Relaxed structures from a DFT study of the hcp Ti(0001) / fcc Rh(111) junction

They can include metastable forms and reference structures, such as a clean host or a free molecule. Learned potentials proposed many of the starting structures, and made any amorphous part.

The stack (Rh80Ti65), relaxed in r2SCAN under constraints:
145
Lattice="10.6673 0 0 -5.3337 9.2382 0 0 0 34" pbc="T T F"
Ti 6.154 0.237 6.5
Ti 3.282 0.948 6.5
Ti 0.41 1.658 6.5
Ti 8.206 2.369 6.5
Ti 5.334 3.079 6.5
Ti 2.462 3.79 6.5
Ti -0.41 4.501 6.5
Ti 7.385 5.211 6.5
Ti 4.513 5.922 6.5
Ti 1.641 6.633 6.5
Ti -1.231 7.343 6.5
Ti -4.103 8.054 6.5
Ti 3.693 8.764 6.5
Ti 0 0 8.805
Ti 7.795 0.711 8.805
Ti 4.923 1.421 8.805
Ti 2.051 2.132 8.805
Ti -0.821 2.843 8.805
Ti 6.975 3.553 8.805
Ti 4.103 4.264 8.805
Ti 1.231 4.974 8.805
Ti -1.641 5.685 8.805
Ti 6.154 6.396 8.805
Ti 3.282 7.106 8.805
Ti 0.41 7.817 8.805
Ti -2.462 8.528 8.805
Ti 6.153 0.234 11.142
Ti 0.419 1.661 11.15
Ti 8.208 2.367 11.133
Ti 5.337 3.073 11.138
Ti -0.403 4.503 11.137
Ti 7.388 5.209 11.132
Ti 4.516 5.92 11.133
Ti 1.647 6.628 11.142
Ti -1.228 7.343 11.132
Ti -4.105 8.054 11.136
Ti 3.696 8.767 11.142
Ti 3.278 0.948 11.151
Ti 2.467 3.782 11.153
Ti -0.858 2.854 13.437
Ti 6.962 3.542 13.438
Ti 4.14 4.29 13.444
Ti -1.623 5.674 13.434
Ti 6.159 6.416 13.436
Ti -2.45 8.485 13.44
Ti 0.008 0.025 13.47
Ti 7.781 0.723 13.476
Ti 4.902 1.407 13.469
Ti 2.055 2.133 13.501
Ti 1.255 4.959 13.471
Ti 3.307 7.112 13.474
Ti 0.413 7.792 13.473
Ti 6.139 0.162 15.74
Ti 5.357 2.973 15.744
Ti -0.337 4.56 15.736
Ti 7.392 5.21 15.7
Ti 1.726 6.652 15.744
Ti -4.182 8.094 15.746
Ti 3.651 8.816 15.74
Ti 3.238 0.815 15.76
Ti 0.315 1.759 15.757
Ti 8.148 2.39 15.769
Ti 2.606 3.826 15.764
Ti 4.585 5.964 15.767
Ti -1.215 7.271 15.764
Rh 8.838 1.294 17.825
Rh 6.145 1.425 17.822
Rh 7.423 3.693 17.817
Rh -1.916 5.945 17.817
Rh 3.345 5.946 17.831
Rh 0.686 5.961 17.824
Rh 6.13 5.973 17.817
Rh 4.805 8.212 17.817
Rh 2.097 8.283 17.799
Rh -0.547 8.363 17.823
Rh 0.84 1.29 17.938
Rh -0.607 3.594 17.853
Rh 4.734 3.744 17.861
Rh -3.147 8.268 17.854
Rh 3.465 1.435 17.95
Rh 2.028 3.636 17.97
Rh -0.557 2.088 20.144
Rh 4.797 2.144 20.15
Rh 7.457 2.111 20.12
Rh -1.902 4.421 20.117
Rh 6.098 4.441 20.118
Rh -3.223 6.741 20.117
Rh 4.747 6.73 20.12
Rh -0.566 6.763 20.118
Rh 2.08 6.75 20.125
Rh -4.561 9.017 20.144
Rh 3.437 9.029 20.123
Rh -1.875 9.071 20.144
Rh 0.785 9.064 20.123
Rh 2.104 2.118 20.185
Rh 0.736 4.441 20.15
Rh 3.405 4.441 20.151
Rh 2.107 0.576 22.346
Rh 4.778 0.59 22.339
Rh 7.442 0.581 22.334
Rh 10.107 0.568 22.339
Rh 0.764 2.887 22.347
Rh 3.437 2.896 22.348
Rh 6.112 2.897 22.334
Rh 8.774 2.887 22.334
Rh -0.574 5.204 22.333
Rh 2.09 5.203 22.34
Rh 4.765 5.199 22.336
Rh 7.436 5.2 22.329
Rh -1.897 7.514 22.334
Rh 0.765 7.515 22.333
Rh 3.432 7.504 22.334
Rh 6.103 7.499 22.332
Rh 0.771 1.351 24.512
Rh 3.438 1.351 24.512
Rh 6.105 1.351 24.512
Rh 8.772 1.351 24.512
Rh -0.562 3.66 24.512
Rh 2.105 3.66 24.512
Rh 4.772 3.66 24.512
Rh 7.438 3.66 24.512
Rh -1.895 5.97 24.512
Rh 0.771 5.97 24.512
Rh 3.438 5.97 24.512
Rh 6.105 5.97 24.512
Rh -3.229 8.279 24.512
Rh -0.562 8.279 24.512
Rh 2.105 8.279 24.512
Rh 4.772 8.279 24.512
Rh -0.562 2.121 26.715
Rh 2.105 2.121 26.715
Rh 4.772 2.121 26.715
Rh 7.438 2.121 26.715
Rh -1.895 4.43 26.715
Rh 0.771 4.43 26.715
Rh 3.438 4.43 26.715
Rh 6.105 4.43 26.715
Rh -3.229 6.74 26.715
Rh -0.562 6.74 26.715
Rh 2.105 6.74 26.715
Rh 4.772 6.74 26.715
Rh -4.562 9.049 26.715
Rh -1.896 9.049 26.715
Rh 0.771 9.049 26.715
Rh 3.438 9.049 26.715

The stack (Rh80Ti65), relaxed in r2SCAN under constraints:
145
Lattice="10.6673 0 0 -5.3337 9.2382 0 0 0 34" pbc="T T F"
Ti 6.154 0.237 6.5
Ti 3.282 0.948 6.5
Ti 0.41 1.658 6.5
Ti 8.206 2.369 6.5
Ti 5.334 3.079 6.5
Ti 2.462 3.79 6.5
Ti -0.41 4.501 6.5
Ti 7.385 5.211 6.5
Ti 4.513 5.922 6.5
Ti 1.641 6.633 6.5
Ti -1.231 7.343 6.5
Ti -4.103 8.054 6.5
Ti 3.693 8.764 6.5
Ti 0 0 8.805
Ti 7.795 0.711 8.805
Ti 4.923 1.421 8.805
Ti 2.051 2.132 8.805
Ti -0.821 2.843 8.805
Ti 6.975 3.553 8.805
Ti 4.103 4.264 8.805
Ti 1.231 4.974 8.805
Ti -1.641 5.685 8.805
Ti 6.154 6.396 8.805
Ti 3.282 7.106 8.805
Ti 0.41 7.817 8.805
Ti -2.462 8.528 8.805
Ti 6.161 0.245 11.146
Ti 3.29 0.952 11.13
Ti 0.411 1.659 11.132
Ti 8.21 2.371 11.14
Ti 5.34 3.085 11.134
Ti 2.46 3.799 11.133
Ti -0.408 4.509 11.141
Ti 7.385 5.215 11.145
Ti 4.511 5.931 11.143
Ti -1.227 7.349 11.138
Ti -4.099 8.056 11.136
Ti 1.644 6.641 11.153
Ti 3.698 8.762 11.154
Ti 0.025 0.02 13.449
Ti 4.934 1.438 13.444
Ti 2.059 2.152 13.425
Ti 4.124 4.246 13.437
Ti -2.484 8.532 13.442
Ti 7.828 0.716 13.469
Ti -0.8 2.87 13.454
Ti 6.987 3.544 13.482
Ti 1.228 4.994 13.462
Ti -1.641 5.715 13.484
Ti 6.133 6.403 13.478
Ti 3.273 7.1 13.489
Ti 0.382 7.85 13.456
Ti 6.233 0.354 15.741
Ti 3.289 0.986 15.705
Ti 0.478 1.686 15.73
Ti 8.306 2.41 15.749
Ti 2.421 3.805 15.713
Ti 7.379 5.201 15.74
Ti 5.382 3.079 15.776
Ti -0.459 4.565 15.767
Ti 4.48 5.822 15.757
Ti 1.513 6.693 15.763
Ti -1.295 7.42 15.767
Ti -4.103 7.986 15.769
Ti 3.807 8.729 15.762
Rh -0.691 1.998 17.815
Rh 2.043 1.998 17.804
Rh 4.65 1.956 17.833
Rh 7.264 1.982 17.846
Rh -1.991 4.278 17.811
Rh 0.769 4.268 17.829
Rh 3.415 4.311 17.825
Rh 6.021 4.372 17.819
Rh -3.251 6.643 17.816
Rh -1.984 8.92 17.811
Rh -0.566 6.536 17.852
Rh 4.731 6.724 17.883
Rh 0.66 8.848 17.901
Rh -4.66 9.014 17.851
Rh 2.108 6.602 17.972
Rh 3.305 8.952 17.98
Rh 4.687 0.448 20.125
Rh 2.031 0.463 20.116
Rh 10.014 0.478 20.145
Rh 0.682 2.768 20.114
Rh 3.369 2.776 20.115
Rh 6.016 2.793 20.128
Rh 8.669 2.776 20.128
Rh -0.642 5.054 20.132
Rh 2.041 5.064 20.143
Rh 4.716 5.107 20.134
Rh 7.369 5.086 20.124
Rh -1.954 7.369 20.127
Rh 6.058 7.405 20.139
Rh 7.327 0.473 20.165
Rh 0.702 7.358 20.164
Rh 3.379 7.404 20.183
Rh 0.696 1.236 22.334
Rh 3.361 1.233 22.33
Rh 6.017 1.236 22.34
Rh 8.686 1.237 22.344
Rh -0.639 3.535 22.335
Rh 2.031 3.537 22.332
Rh 4.693 3.548 22.334
Rh 7.356 3.545 22.336
Rh -1.966 5.847 22.337
Rh 0.7 5.839 22.344
Rh 3.369 5.854 22.346
Rh 6.036 5.861 22.338
Rh -3.296 8.167 22.333
Rh -0.635 8.155 22.341
Rh 4.703 8.171 22.348
Rh 2.027 8.161 22.352
Rh -0.635 2.005 24.514
Rh 2.032 2.005 24.514
Rh 4.699 2.005 24.514
Rh 7.366 2.005 24.514
Rh -1.968 4.314 24.514
Rh 0.699 4.314 24.514
Rh 3.365 4.314 24.514
Rh 6.032 4.314 24.514
Rh -3.302 6.624 24.514
Rh -0.635 6.624 24.514
Rh 2.032 6.624 24.514
Rh 4.699 6.624 24.514
Rh -4.635 8.934 24.514
Rh -1.968 8.934 24.514
Rh 0.699 8.934 24.514
Rh 3.365 8.934 24.514
Rh 2.032 0.465 26.717
Rh 4.699 0.465 26.717
Rh 7.366 0.465 26.717
Rh 10.033 0.465 26.717
Rh 0.699 2.775 26.717
Rh 3.365 2.775 26.717
Rh 6.032 2.775 26.717
Rh 8.699 2.775 26.717
Rh -0.635 5.084 26.717
Rh 2.032 5.084 26.717
Rh 4.699 5.084 26.717
Rh 7.366 5.084 26.717
Rh -1.968 7.394 26.717
Rh 0.699 7.394 26.717
Rh 3.365 7.394 26.717
Rh 6.032 7.394 26.717

The stack (Rh78Ti65), relaxed in r2SCAN under constraints:
143
Lattice="10.6673 0 0 -5.3337 9.2382 0 0 0 34" pbc="T T F"
Ti 6.154 0.237 6.5
Ti 3.282 0.948 6.5
Ti 0.41 1.658 6.5
Ti 8.206 2.369 6.5
Ti 5.334 3.079 6.5
Ti 2.462 3.79 6.5
Ti -0.41 4.501 6.5
Ti 7.385 5.211 6.5
Ti 4.513 5.922 6.5
Ti 1.641 6.633 6.5
Ti -1.231 7.343 6.5
Ti -4.103 8.054 6.5
Ti 3.693 8.764 6.5
Ti 0 0 8.805
Ti 7.795 0.711 8.805
Ti 4.923 1.421 8.805
Ti 2.051 2.132 8.805
Ti -0.821 2.843 8.805
Ti 6.975 3.553 8.805
Ti 4.103 4.264 8.805
Ti 1.231 4.974 8.805
Ti -1.641 5.685 8.805
Ti 6.154 6.396 8.805
Ti 3.282 7.106 8.805
Ti 0.41 7.817 8.805
Ti -2.462 8.528 8.805
Ti 3.314 0.963 11.132
Ti 0.388 1.677 11.118
Ti 2.494 3.812 11.11
Ti -0.402 4.463 11.111
Ti 7.389 5.176 11.132
Ti 4.512 5.888 11.118
Ti 1.61 6.644 11.11
Ti -1.198 7.353 11.118
Ti -4.1 8.052 11.097
Ti 3.667 8.779 11.131
Ti 6.167 0.248 11.224
Ti 8.193 2.369 11.225
Ti 5.344 3.063 11.226
Ti 10.666 0 13.359
Ti 2 2.134 13.366
Ti 1.235 4.973 13.368
Ti -1.607 5.732 13.366
Ti 6.16 6.389 13.36
Ti 3.313 7.056 13.365
Ti -2.454 8.531 13.361
Ti 7.803 0.753 13.543
Ti 4.964 1.394 13.544
Ti -0.909 2.888 13.488
Ti 6.939 3.537 13.542
Ti 4.113 4.161 13.487
Ti 0.501 7.872 13.486
Ti 0.306 1.582 15.635
Ti 4.641 5.862 15.638
Ti -1.232 7.478 15.637
Ti -4.096 8.053 15.579
Ti 3.121 0.944 15.657
Ti 2.306 3.729 15.661
Ti -0.373 4.671 15.659
Ti 7.474 5.359 15.657
Ti 1.781 6.521 15.658
Ti 3.786 8.621 15.655
Ti 6.316 0.063 16.382
Ti 8.29 2.591 16.373
Ti 5.113 3.032 16.375
Rh 1.274 0.363 17.639
Rh -2.769 7.249 17.639
Rh 5.217 7.307 17.64
Rh 4.196 0.36 17.697
Rh 9.092 0.6 17.696
Rh 2.734 2.603 17.726
Rh -0.031 2.744 17.691
Rh 6.438 4.72 17.698
Rh -1.557 4.867 17.725
Rh 3.809 4.985 17.695
Rh -0.055 7.189 17.693
Rh 2.547 7.448 17.723
Rh 1.241 4.973 17.751
Rh 6.578 1.899 17.905
Rh -0.087 1.131 19.937
Rh -1.44 3.419 19.95
Rh 5.231 5.746 19.936
Rh -1.425 8.045 19.937
Rh -4.094 8.053 19.926
Rh 1.232 8.073 19.947
Rh 2.585 1.113 19.961
Rh 1.263 3.429 19.975
Rh 3.925 3.431 19.951
Rh -2.776 5.739 19.963
Rh -0.11 5.726 19.975
Rh 2.566 5.767 19.974
Rh 3.91 8.07 19.96
Rh 5.235 1.118 20.057
Rh 7.916 1.124 20.058
Rh 6.568 3.443 20.06
Rh 1.245 1.893 22.171
Rh 3.904 1.894 22.182
Rh 6.573 1.893 22.223
Rh 9.247 1.896 22.185
Rh -0.096 4.2 22.176
Rh 2.577 4.203 22.177
Rh 5.235 4.207 22.186
Rh 7.909 4.205 22.182
Rh -1.43 6.508 22.171
Rh 1.237 6.517 22.175
Rh 3.904 6.518 22.17
Rh 6.566 6.514 22.164
Rh -2.759 8.815 22.164
Rh -0.095 8.817 22.185
Rh 2.573 8.82 22.181
Rh 5.244 8.827 22.163
Rh 1.242 0.354 24.353
Rh 3.909 0.354 24.353
Rh 6.576 0.354 24.353
Rh 9.243 0.354 24.353
Rh -0.091 2.664 24.353
Rh 2.576 2.664 24.353
Rh 5.242 2.664 24.353
Rh 7.909 2.664 24.353
Rh -1.425 4.973 24.353
Rh 1.242 4.973 24.353
Rh 3.909 4.973 24.353
Rh 6.576 4.973 24.353
Rh -2.758 7.283 24.353
Rh -0.091 7.283 24.353
Rh 2.576 7.283 24.353
Rh 5.242 7.283 24.353
Rh -0.091 1.124 26.556
Rh 2.576 1.124 26.556
Rh 5.242 1.124 26.556
Rh 7.909 1.124 26.556
Rh -1.425 3.433 26.556
Rh 1.242 3.433 26.556
Rh 3.909 3.433 26.556
Rh 6.576 3.433 26.556
Rh -2.758 5.743 26.556
Rh -0.091 5.743 26.556
Rh 2.576 5.743 26.556
Rh 5.242 5.743 26.556
Rh -4.091 8.053 26.556
Rh -1.425 8.053 26.556
Rh 1.242 8.053 26.556
Rh 3.909 8.053 26.556

The stack (Rh80Ti65), relaxed in r2SCAN under constraints:
145
Lattice="10.6673 0 0 -5.3337 9.2382 0 0 0 34" pbc="T T F"
Ti 6.154 0.237 6.5
Ti 3.282 0.948 6.5
Ti 0.41 1.658 6.5
Ti 8.206 2.369 6.5
Ti 5.334 3.079 6.5
Ti 2.462 3.79 6.5
Ti -0.41 4.501 6.5
Ti 7.385 5.211 6.5
Ti 4.513 5.922 6.5
Ti 1.641 6.633 6.5
Ti -1.231 7.343 6.5
Ti -4.103 8.054 6.5
Ti 3.693 8.764 6.5
Ti 0 0 8.805
Ti 7.795 0.711 8.805
Ti 4.923 1.421 8.805
Ti 2.051 2.132 8.805
Ti -0.821 2.843 8.805
Ti 6.975 3.553 8.805
Ti 4.103 4.264 8.805
Ti 1.231 4.974 8.805
Ti -1.641 5.685 8.805
Ti 6.154 6.396 8.805
Ti 3.282 7.106 8.805
Ti 0.41 7.817 8.805
Ti -2.462 8.528 8.805
Ti 6.142 0.234 11.147
Ti 3.276 0.952 11.133
Ti 0.396 1.656 11.135
Ti 2.457 3.793 11.133
Ti -0.413 4.494 11.137
Ti 7.379 5.202 11.142
Ti 4.504 5.922 11.135
Ti 1.631 6.633 11.136
Ti -1.233 7.343 11.13
Ti -4.107 8.048 11.134
Ti 3.682 8.759 11.133
Ti 8.195 2.366 11.154
Ti 5.331 3.086 11.152
Ti 2.014 2.146 13.443
Ti 1.213 4.977 13.448
Ti -1.636 5.707 13.434
Ti 3.275 7.09 13.447
Ti 7.783 0.676 13.451
Ti 4.907 1.452 13.456
Ti -0.85 2.845 13.463
Ti 6.974 3.541 13.486
Ti 4.065 4.271 13.453
Ti 6.149 6.364 13.459
Ti 0.394 7.812 13.454
Ti -2.455 8.538 13.457
Ti 5.299 9.221 13.457
Ti 6.015 0.249 15.745
Ti 3.214 1.001 15.707
Ti 0.387 1.588 15.72
Ti -0.387 4.452 15.749
Ti 7.475 5.217 15.744
Ti -4.091 8.05 15.679
Ti 8.204 2.25 15.783
Ti 5.305 3.199 15.775
Ti 2.424 3.829 15.766
Ti 4.544 5.964 15.763
Ti 1.602 6.626 15.766
Ti -1.256 7.358 15.762
Ti 3.641 8.698 15.764
Rh 1.426 0.366 17.743
Rh 4.1 0.317 17.812
Rh 9.46 0.448 17.848
Rh 2.743 2.617 17.814
Rh 0.047 2.735 17.815
Rh 4.039 4.915 17.847
Rh 1.383 4.999 17.813
Rh -1.317 5.055 17.831
Rh -2.653 7.299 17.789
Rh 0.118 7.329 17.824
Rh 2.788 7.285 17.823
Rh 5.391 7.332 17.779
Rh 6.834 0.394 17.887
Rh 6.654 4.986 17.889
Rh 5.417 2.611 17.977
Rh 8.056 2.74 18.013
Rh 1.394 1.924 20.104
Rh 2.708 4.211 20.141
Rh 0.059 4.258 20.137
Rh 1.417 6.531 20.137
Rh 4.062 6.51 20.123
Rh 6.713 6.539 20.122
Rh -1.254 6.556 20.123
Rh -2.594 8.834 20.105
Rh 0.105 8.831 20.132
Rh 2.774 8.829 20.15
Rh 5.412 8.85 20.111
Rh 4.054 1.884 20.153
Rh 6.751 1.903 20.197
Rh 9.417 1.943 20.162
Rh 5.369 4.203 20.168
Rh 8.056 4.27 20.179
Rh 1.402 0.377 22.319
Rh 4.07 0.368 22.332
Rh 9.405 0.38 22.337
Rh 0.071 2.69 22.339
Rh 2.734 2.682 22.336
Rh -1.268 4.997 22.344
Rh 1.399 4.995 22.344
Rh 4.063 4.991 22.345
Rh 6.725 4.996 22.346
Rh -2.603 7.303 22.326
Rh 0.067 7.304 22.34
Rh 2.734 7.303 22.342
Rh 5.397 7.305 22.328
Rh 6.739 0.371 22.35
Rh 5.4 2.679 22.357
Rh 8.068 2.69 22.361
Rh 0.068 1.145 24.516
Rh 2.734 1.145 24.516
Rh 5.401 1.145 24.516
Rh 8.068 1.145 24.516
Rh -1.266 3.454 24.516
Rh 1.401 3.454 24.516
Rh 4.068 3.454 24.516
Rh 6.735 3.454 24.516
Rh -2.599 5.764 24.516
Rh 0.068 5.764 24.516
Rh 2.734 5.764 24.516
Rh 5.401 5.764 24.516
Rh -3.933 8.073 24.516
Rh -1.266 8.073 24.516
Rh 1.401 8.073 24.516
Rh 4.068 8.073 24.516
Rh 1.401 1.915 26.719
Rh 4.068 1.915 26.719
Rh 6.735 1.915 26.719
Rh 9.401 1.915 26.719
Rh 0.068 4.224 26.719
Rh 2.734 4.224 26.719
Rh 5.401 4.224 26.719
Rh 8.068 4.224 26.719
Rh -1.266 6.534 26.719
Rh 1.401 6.534 26.719
Rh 4.068 6.534 26.719
Rh 6.735 6.534 26.719
Rh -2.599 8.843 26.719
Rh 0.068 8.843 26.719
Rh 2.734 8.843 26.719
Rh 5.401 8.843 26.719

The stack (Rh78Ti65), relaxed in r2SCAN under constraints:
143
Lattice="10.6673 0 0 -5.3337 9.2382 0 0 0 34" pbc="T T F"
Ti 6.154 0.237 6.5
Ti 3.282 0.948 6.5
Ti 0.41 1.658 6.5
Ti 8.206 2.369 6.5
Ti 5.334 3.079 6.5
Ti 2.462 3.79 6.5
Ti -0.41 4.501 6.5
Ti 7.385 5.211 6.5
Ti 4.513 5.922 6.5
Ti 1.641 6.633 6.5
Ti -1.231 7.343 6.5
Ti -4.103 8.054 6.5
Ti 3.693 8.764 6.5
Ti 0 0 8.805
Ti 7.795 0.711 8.805
Ti 4.923 1.421 8.805
Ti 2.051 2.132 8.805
Ti -0.821 2.843 8.805
Ti 6.975 3.553 8.805
Ti 4.103 4.264 8.805
Ti 1.231 4.974 8.805
Ti -1.641 5.685 8.805
Ti 6.154 6.396 8.805
Ti 3.282 7.106 8.805
Ti 0.41 7.817 8.805
Ti -2.462 8.528 8.805
Ti 6.158 0.202 11.13
Ti 3.28 0.911 11.119
Ti 0.377 1.667 11.111
Ti 8.239 2.38 11.119
Ti 5.335 3.078 11.093
Ti 2.433 3.803 11.13
Ti 7.415 5.228 11.13
Ti 4.487 5.941 11.119
Ti -4.074 8.077 11.111
Ti 3.702 8.727 11.111
Ti -0.398 4.511 11.223
Ti 1.627 6.633 11.224
Ti -1.223 7.327 11.224
Ti 7.828 0.757 13.365
Ti 4.93 1.414 13.357
Ti 2.08 2.079 13.364
Ti 6.979 3.558 13.357
Ti 4.098 4.261 13.357
Ti 6.1 6.397 13.364
Ti -5.332 9.236 13.375
Ti -0.725 2.894 13.486
Ti 1.241 5.02 13.542
Ti -1.602 5.653 13.541
Ti 3.191 7.159 13.487
Ti 0.367 7.8 13.541
Ti -2.461 8.419 13.486
Ti 3.412 0.884 15.631
Ti 8.201 2.507 15.632
Ti 5.339 3.077 15.573
Ti 4.402 5.842 15.63
Ti 6.243 0.379 15.654
Ti 0.563 1.538 15.672
Ti 2.549 3.644 15.653
Ti 7.223 5.21 15.652
Ti -4.275 7.982 15.672
Ti 3.725 8.95 15.673
Ti -0.261 4.326 16.365
Ti 1.726 6.843 16.362
Ti -1.45 7.301 16.362
Rh 3.977 2.339 17.623
Rh 6.661 2.266 17.624
Rh 5.381 4.627 17.622
Rh 2.567 0.019 17.682
Rh 9.375 2.201 17.681
Rh 1.307 2.491 17.725
Rh -2.37 4.611 17.688
Rh 2.532 4.869 17.69
Rh -3.816 6.861 17.726
Rh 4.079 7.007 17.682
Rh -0.144 8.984 17.687
Rh 2.528 9.114 17.728
Rh -5.327 9.234 17.768
Rh 0.009 6.159 17.892
Rh 3.997 0.771 19.932
Rh 5.343 3.077 19.92
Rh 8.014 3.065 19.933
Rh 4.019 5.395 19.932
Rh 9.325 0.749 19.985
Rh 1.335 0.792 19.984
Rh 6.649 0.765 19.965
Rh 0.004 3.101 19.951
Rh 2.688 3.101 19.962
Rh -1.318 5.381 20.049
Rh 1.344 5.394 20.05
Rh 6.692 5.362 19.963
Rh -2.634 7.689 19.951
Rh 0.003 7.694 20.05
Rh 2.659 7.679 19.953
Rh 5.368 7.689 19.985
Rh 2.678 0.003 22.164
Rh 5.343 0.013 22.188
Rh -1.325 2.305 22.165
Rh 1.344 2.314 22.173
Rh 4.016 2.31 22.166
Rh 6.675 2.31 22.166
Rh 0.009 4.613 22.195
Rh 2.691 4.611 22.188
Rh 5.344 4.613 22.166
Rh 8 4.608 22.187
Rh -3.985 6.924 22.173
Rh -1.325 6.931 22.194
Rh 1.35 6.927 22.195
Rh 4.014 6.924 22.165
Rh -5.323 9.236 22.187
Rh 2.673 9.234 22.174
Rh 0.01 1.538 24.351
Rh 2.677 1.538 24.351
Rh 5.343 1.538 24.351
Rh 8.01 1.538 24.351
Rh -1.324 3.848 24.351
Rh 1.343 3.848 24.351
Rh 4.01 3.848 24.351
Rh 6.677 3.848 24.351
Rh -2.657 6.157 24.351
Rh 0.01 6.157 24.351
Rh 2.676 6.157 24.351
Rh 5.343 6.157 24.351
Rh -3.991 8.467 24.351
Rh -1.324 8.467 24.351
Rh 1.343 8.467 24.351
Rh 4.01 8.467 24.351
Rh 1.343 0.768 26.555
Rh 4.01 0.768 26.555
Rh 6.677 0.768 26.555
Rh 9.344 0.768 26.555
Rh 0.01 3.078 26.555
Rh 2.676 3.078 26.555
Rh 5.343 3.078 26.555
Rh 8.01 3.078 26.555
Rh -1.324 5.387 26.555
Rh 1.343 5.387 26.555
Rh 4.01 5.387 26.555
Rh 6.677 5.387 26.555
Rh -2.657 7.697 26.555
Rh 0.01 7.697 26.555
Rh 2.677 7.697 26.555
Rh 5.343 7.697 26.555

The stack (Rh77Ti65), relaxed in r2SCAN under constraints:
142
Lattice="10.6673 0 0 -5.3337 9.2382 0 0 0 34" pbc="T T F"
Ti 6.154 0.237 6.5
Ti 3.282 0.948 6.5
Ti 0.41 1.658 6.5
Ti 8.206 2.369 6.5
Ti 5.334 3.079 6.5
Ti 2.462 3.79 6.5
Ti -0.41 4.501 6.5
Ti 7.385 5.211 6.5
Ti 4.513 5.922 6.5
Ti 1.641 6.633 6.5
Ti -1.231 7.343 6.5
Ti -4.103 8.054 6.5
Ti 3.693 8.764 6.5
Ti 0 0 8.805
Ti 7.795 0.711 8.805
Ti 4.923 1.421 8.805
Ti 2.051 2.132 8.805
Ti -0.821 2.843 8.805
Ti 6.975 3.553 8.805
Ti 4.103 4.264 8.805
Ti 1.231 4.974 8.805
Ti -1.641 5.685 8.805
Ti 6.154 6.396 8.805
Ti 3.282 7.106 8.805
Ti 0.41 7.817 8.805
Ti -2.462 8.528 8.805
Ti 0.411 1.656 11.089
Ti 8.223 2.329 11.126
Ti 5.31 3.052 11.11
Ti 2.421 3.793 11.126
Ti 7.421 5.201 11.109
Ti 4.504 5.954 11.11
Ti -4.077 8.085 11.126
Ti 6.167 0.251 11.183
Ti 3.308 0.917 11.173
Ti -0.397 4.535 11.172
Ti 1.65 6.612 11.183
Ti -1.25 7.343 11.183
Ti 3.656 8.755 11.172
Ti 6.951 3.537 13.33
Ti 4.101 4.29 13.33
Ti 6.18 6.379 13.33
Ti 2.097 2.05 13.376
Ti -0.773 2.919 13.376
Ti 5.241 9.237 13.377
Ti 4.864 1.384 13.462
Ti -1.58 5.648 13.463
Ti 3.283 7.175 13.462
Ti 0.41 7.816 13.459
Ti 7.779 0.703 13.554
Ti 1.233 4.988 13.554
Ti -2.449 8.516 13.554
Ti 0.412 1.653 15.504
Ti 8.247 2.587 15.595
Ti 5.369 3.115 15.601
Ti 2.635 3.643 15.596
Ti 7.337 5.219 15.602
Ti 4.53 5.871 15.599
Ti -4.313 7.974 15.595
Ti 6.066 0.367 15.918
Ti 1.803 6.642 15.916
Ti -1.297 7.194 15.916
Ti 2.989 0.723 16.269
Ti -0.071 4.35 16.263
Ti 3.652 9.127 16.267
Rh 0.617 0.149 17.616
Rh -0.993 2.229 17.614
Rh 6.987 2.195 17.597
Rh 4.274 2.304 17.626
Rh 1.613 2.583 17.614
Rh -2.079 4.672 17.627
Rh 5.747 4.733 17.553
Rh 2.928 4.928 17.597
Rh -3.341 7.079 17.597
Rh 4.38 7.223 17.626
Rh 0.295 6.268 17.731
Rh 1.807 8.479 17.73
Rh -0.859 8.682 17.731
Rh 5.743 3.185 19.849
Rh 4.407 5.508 19.848
Rh 7.087 5.505 19.848
Rh 1.76 0.906 19.887
Rh 7.085 0.869 19.938
Rh 9.757 0.858 19.886
Rh 0.384 3.195 19.886
Rh 3.062 3.219 19.859
Rh 8.397 3.167 19.861
Rh 1.73 5.505 19.938
Rh -2.245 7.826 19.938
Rh 5.776 7.813 19.86
Rh 4.399 0.911 19.959
Rh -0.94 5.478 19.961
Rh 0.411 7.812 19.984
Rh 3.108 7.808 19.96
Rh 8.414 1.648 22.1
Rh 0.41 1.652 22.095
Rh 3.074 1.663 22.113
Rh 5.743 1.657 22.105
Rh -0.93 3.954 22.112
Rh 1.739 3.962 22.1
Rh 4.409 3.966 22.084
Rh 7.075 3.958 22.085
Rh -2.26 6.269 22.105
Rh 0.407 6.267 22.135
Rh 3.083 6.269 22.105
Rh 5.749 6.271 22.084
Rh -3.587 8.586 22.101
Rh -0.925 8.587 22.135
Rh 1.75 8.58 22.135
Rh 4.421 8.579 22.113
Rh 0.413 0.113 24.281
Rh 3.08 0.113 24.281
Rh 5.747 0.113 24.281
Rh 8.413 0.113 24.281
Rh -0.921 2.422 24.281
Rh 1.746 2.422 24.281
Rh 4.413 2.422 24.281
Rh 7.08 2.422 24.281
Rh -2.254 4.732 24.281
Rh 0.413 4.732 24.281
Rh 3.08 4.732 24.281
Rh 5.747 4.732 24.281
Rh -3.587 7.041 24.281
Rh -0.921 7.041 24.281
Rh 1.746 7.041 24.281
Rh 4.413 7.041 24.281
Rh 1.746 0.883 26.484
Rh 4.413 0.883 26.484
Rh 7.08 0.883 26.484
Rh 9.747 0.883 26.484
Rh 0.413 3.192 26.484
Rh 3.08 3.192 26.484
Rh 5.747 3.192 26.484
Rh 8.413 3.192 26.484
Rh -0.921 5.502 26.484
Rh 1.746 5.502 26.484
Rh 4.413 5.502 26.484
Rh 7.08 5.502 26.484
Rh -2.254 7.811 26.484
Rh 0.413 7.811 26.484
Rh 3.08 7.811 26.484
Rh 5.747 7.811 26.484
